Relaxed structures from a DFT study of N on O's site in amorphous Ga-Zn oxide (Ga:Zn = 1:5)

They can include metastable forms and reference structures, such as a clean host or a free molecule. Learned potentials proposed many of the starting structures, and made any amorphous part.

A periodic cell (Ga12NO77Zn60, charge -1), relaxed in HSE06:
150
Lattice="12.4633 0 0 0 12.4633 0 0 0 12.4633" pbc="T T T"
O 7.229 3.24 0.092
O 2.133 4.349 0.118
O 7.329 6.943 0.442
O 6.412 0.003 0.633
O 4.979 9.665 0.74
O 2.91 11.852 0.842
O 3.218 6.888 0.931
Zn 0.464 4.957 0.989
O 0.181 9.187 0.972
O 4.577 2.488 1.081
Zn 11.918 7.346 1.085
Zn 2.702 2.761 1.161
O 11.855 3.406 1.207
O 10.041 7.902 1.232
Zn 7.147 8.915 1.196
Zn 10.665 9.824 1.187
Zn 7.39 1.59 1.279
Zn 4.82 11.568 1.387
Zn 9.941 3.836 1.47
Zn 10.264 0.454 1.619
Ga 4.215 8.275 1.638
O 12.178 0.61 2.003
O 9.233 2.038 2.041
Zn 6.694 6.051 2.016
Zn 1.665 0.22 2.059
Zn 1.472 9.532 2.264
O 0.472 6.352 2.442
O 5.736 7.8 2.506
O 10.385 11.113 2.609
Zn 2.411 6.358 2.705
O 1.912 2.05 2.783
Zn 12.431 2.417 2.793
Zn 5.338 3.055 2.842
O 5.717 4.856 2.95
O 10.082 5.201 2.852
O 2.908 8.501 2.921
Zn 9.508 7.068 3.031
O 7.893 9.248 2.968
O 6.874 1.781 3.153
O 1.321 11.103 3.304
O 4.733 11.467 3.35
Zn 11.999 11.847 3.558
Zn 9.465 9.847 3.833
Zn 5.578 0.644 3.958
Zn 8.605 2.198 3.984
O 2.962 5.114 4.03
O 7.826 6.621 3.975
Ga 6.774 8.128 4.018
O 11.206 2.785 4.185
Zn 12.304 6.962 4.269
O 10.72 8.124 4.253
Zn 2.981 11.249 4.28
O 4.578 2.277 4.526
Ga 10.514 4.461 4.468
Zn 2.68 2.102 4.575
Zn 4.809 5.361 4.578
Zn 3.313 8.07 4.842
O 1.584 7.208 5.15
Zn 5.505 10.555 5.096
O 5.116 7.307 5.215
O 11.941 0.228 5.343
O 8.891 3.918 5.251
Zn 1.626 4.992 5.412
O 2.589 0.273 5.491
O 11.751 5.396 5.492
O 3.687 9.867 5.48
Zn 7.647 5.435 5.572
O 6.864 9.219 5.596
O 8.884 1.069 5.659
O 9.746 10.368 5.688
Zn 10.165 12.187 5.747
O 5.843 12.355 5.743
Zn 12.061 2.269 5.832
O 1.426 3.036 5.775
O 5.877 4.495 5.984
Zn 10.646 8.539 6.179
Zn 5.487 2.686 6.289
Zn 0.969 12.289 6.477
Zn 4.137 0.263 6.686
Ga 6.123 7.847 6.735
Zn 7.397 0.339 6.791
Zn 9.065 2.736 6.863
Zn 1.329 7.261 7.042
Zn 8.367 9.817 7.017
N 7.306 6.502 7.276
Zn 3.161 9.941 7.338
O 11.001 3.06 7.351
O 12.102 8.155 7.362
O 4.088 2.034 7.509
O 7.227 2.179 7.531
Zn 2.162 2.519 7.495
Zn 11.818 4.942 7.49
O 1.415 5.321 7.485
O 1.369 10.886 7.736
Zn 5.939 5.25 7.801
O 9.425 8.415 7.766
O 7.385 11.188 7.887
O 0.869 1.163 8.028
O 4.225 11.384 8.033
O 2.504 8.331 8.204
O 5.447 8.837 8.151
O 4.266 5.804 8.391
Zn 0.708 9.321 8.532
Ga 5.783 10.651 8.594
Ga 2.677 5.113 8.832
Zn 11.767 2.027 8.882
Zn 8.25 6.908 8.89
Zn 10.842 7.738 8.977
Zn 4.085 7.634 9.112
Zn 1.772 12.176 9.092
O 11.47 5.818 9.207
O 2.523 3.357 9.339
O 10.69 0.487 9.427
Zn 7.07 1.963 9.442
Zn 4.018 1.931 9.467
O 8.85 2.829 10.044
O 12.439 8.544 10.109
O 3.105 0.434 10.219
O 7.411 5.395 10.161
O 5.528 2.462 10.433
O 2.304 6.074 10.391
Zn 0.499 6.714 10.416
O 9.299 7.614 10.432
O 5.71 10.867 10.421
O 7.838 0.353 10.501
Ga 9.45 1.183 10.59
O 12.073 3.073 10.575
Zn 11.128 4.769 10.855
O 4.784 7.586 10.901
Zn 11.431 11.941 10.889
Zn 1.528 3.255 10.978
O 0.877 11.476 10.967
Zn 9.197 9.357 11.13
Ga 8.173 4.094 11.198
Zn 6.194 6.334 11.334
Zn 5.278 9.302 11.35
Zn 0.196 9.704 11.586
Ga 6.96 11.638 11.572
O 10.7 10.349 11.74
Ga 2.259 0.067 11.758
O 4.887 4.948 11.844
Ga 3.271 5.758 11.969
O 10.469 0.837 12.12
Ga 5.429 3.214 12.103
O 9.606 4.804 12.144
O 12.137 6.102 12.055
O 7.686 9.981 12.083
O 1.519 1.692 12.27
Zn 12.016 2.015 12.343
Zn 9.189 6.763 12.259
